Relaxed structures: FrGaS2

Films of FrGaS2 with (001) faces were cut to different thicknesses. Each has the bulk's composition, and bare surfaces. Indices refer to the conventional cell of the ordered crystal (C2/c). The in-plane lattice was held at the bulk's, and all atoms relaxed.

FrGaS2 (C2/c), relaxed in HSE06 (VASP):
{"group": "C2/c", "cell": {"a": 7.691, "b": 12.602, "c": 5.95, "beta": 112.39}, "sites": [["Fr", "4e", 0, 0.1449, 0.75], ["Ga", "4e", 0, 0.497, 0.25], ["S", "8f", 0.1746, 0.4035, 0.5907]]}

FrGaS2 (C2/c), relaxed in PBEsol (VASP):
{"group": "C2/c", "cell": {"a": 7.452, "b": 12.272, "c": 5.907, "beta": 112.96}, "sites": [["Fr", "4e", 0, 0.1436, 0.75], ["Ga", "4e", 0, 0.4968, 0.25], ["S", "8f", 0.1805, 0.3997, 0.594]]}

FrGaS2 (C2/c), relaxed in r2SCAN (VASP):
{"group": "C2/c", "cell": {"a": 7.56, "b": 12.571, "c": 5.943, "beta": 112.79}, "sites": [["Fr", "4e", 0, 0.1447, 0.75], ["Ga", "4e", 0, 0.4974, 0.25], ["S", "8f", 0.1769, 0.4022, 0.5916]]}

The (001) surface of FrGaS2 (C2/c), 5.4 Å film, relaxed in HSE06 (VASP):
8
Lattice="7.3949 0.0078 0 -3.3994 6.5672 0 0 0 17.4177" pbc="T T F"
S 2.735 1.261 6.922
Fr 6.384 1.915 7.002
Ga 2.69 3.1 7.917
S 4.037 4.882 7.918
S 1.193 3.724 9.499
Ga 2.539 5.505 9.501
Fr 2.245 0.124 10.415
S 5.894 0.778 10.496

The (001) surface of FrGaS2 (C2/c), 5.4 Å film, relaxed in PBEsol (VASP):
8
Lattice="7.1774 -0.0015 0 -3.3075 6.3699 0 0 0 17.4177" pbc="T T F"
S 2.685 1.085 7.005
Fr -0.953 1.89 6.979
S 3.952 4.749 7.895
Ga 2.64 2.945 7.971
Ga 2.426 5.391 9.446
S 1.113 3.586 9.523
Fr 2.148 0.076 10.438
S 5.688 0.88 10.413

The (001) surface of FrGaS2 (C2/c), 5.4 Å film, relaxed in r2SCAN (VASP):
8
Lattice="7.3416 -0.0359 0 -3.4137 6.4998 0 0 0 17.4177" pbc="T T F"
S 2.735 1.161 6.971
Fr -0.993 1.936 6.952
S 3.992 4.813 7.909
Ga 2.675 3.007 7.956
S 1.149 3.648 9.509
Ga 2.466 5.453 9.461
S 5.82 0.799 10.446
Fr 2.206 0.06 10.466

The (001) surface of FrGaS2 (C2/c), 8.2 Å film, relaxed in HSE06 (VASP):
12
Lattice="7.3949 0.0078 0 -3.3994 6.5672 0 0 0 20.1378" pbc="T T F"
S 2.433 1.703 6.391
Fr 6.218 1.655 7.024
Ga 2.454 3.42 7.591
S 4.132 4.753 8.197
S 0.916 3.969 9.165
Fr 2.579 0.518 10.069
Ga 2.808 4.881 10.069
S 6.145 0.413 10.973
S 3.531 3.764 11.941
Ga 3.942 5.867 12.547
Fr -0.153 3.332 13.114
S 1.46 0.102 13.747

The (001) surface of FrGaS2 (C2/c), 8.2 Å film, relaxed in PBEsol (VASP):
12
Lattice="7.1774 -0.0015 0 -3.3075 6.3699 0 0 0 20.1378" pbc="T T F"
S 2.333 1.552 6.421
Fr 6 1.529 7.149
Ga 2.357 3.282 7.601
S 4.054 4.598 8.207
S 0.813 3.837 9.174
Fr 2.469 0.52 10.069
Ga 2.718 4.728 10.069
S 5.939 0.46 10.964
S 3.449 3.603 11.931
Ga 3.835 5.715 12.537
Fr -0.108 3.291 12.989
S 1.49 0.165 13.716

The (001) surface of FrGaS2 (C2/c), 8.2 Å film, relaxed in r2SCAN (VASP):
12
Lattice="7.3416 -0.0359 0 -3.4137 6.4998 0 0 0 20.1378" pbc="T T F"
S 2.387 1.639 6.378
Fr 6.125 1.556 7.086
Ga 2.413 3.35 7.584
S 4.109 4.656 8.212
S 0.866 3.907 9.154
Fr 2.538 0.508 10.069
Ga 2.764 4.796 10.069
S 6.092 0.39 10.984
S 3.508 3.667 11.926
Ga 3.886 5.774 12.554
Fr -0.153 3.341 13.052
S 1.464 0.121 13.76

The (001) surface of FrGaS2 (C2/c), 10.9 Å film, relaxed in HSE06 (VASP):
16
Lattice="7.3949 0.0078 0 -3.3994 6.5672 0 0 0 22.8578" pbc="T T F"
S 2.63 1.615 6.422
Fr 6.365 1.624 7.025
Ga 2.626 3.358 7.585
S 4.268 4.757 8.145
S 1.088 3.884 9.155
Fr 2.504 0.428 10.044
Ga 2.977 4.855 10.047
S 6.108 0.341 10.969
S 3.755 3.728 11.889
Fr -0.036 3.634 12.814
Ga 3.487 5.781 12.811
S 1.38 0.178 13.702
S 2.196 5.88 14.712
Ga -0.158 0.703 15.273
Fr 3.498 2.445 15.833
S -0.163 2.446 16.436

The (001) surface of FrGaS2 (C2/c), 10.9 Å film, relaxed in PBEsol (VASP):
16
Lattice="7.1774 -0.0015 0 -3.3075 6.3699 0 0 0 22.8578" pbc="T T F"
S 2.492 1.421 6.487
Fr 6.124 1.443 7.164
Ga 2.517 3.188 7.613
S 4.218 4.515 8.194
S 0.968 3.789 9.151
Fr 2.424 0.427 10.118
Ga 2.886 4.68 10.056
S 5.968 0.389 10.94
S 3.6 3.543 11.917
Fr -0.034 3.506 12.74
Ga 3.374 5.623 12.802
S 1.423 0.144 13.707
S 2.042 5.787 14.663
Ga -0.127 0.746 15.245
Fr 3.444 2.489 15.694
S -0.102 2.513 16.37

The (001) surface of FrGaS2 (C2/c), 10.9 Å film, relaxed in r2SCAN (VASP):
16
Lattice="7.3416 -0.0359 0 -3.4137 6.4998 0 0 0 22.8578" pbc="T T F"
S 2.571 1.506 6.432
Fr 6.276 1.452 7.1
Ga 2.595 3.25 7.59
S 4.292 4.568 8.201
S 1.038 3.851 9.119
Ga 2.94 4.751 10.048
Fr 2.507 0.421 10.103
S 6.124 0.331 10.933
S 3.643 3.626 11.925
Fr -0.081 3.572 12.755
Ga 3.415 5.706 12.81
S 1.389 0.142 13.739
S 2.062 5.889 14.657
Ga -0.169 0.743 15.268
Fr 3.492 2.505 15.758
S -0.145 2.487 16.426
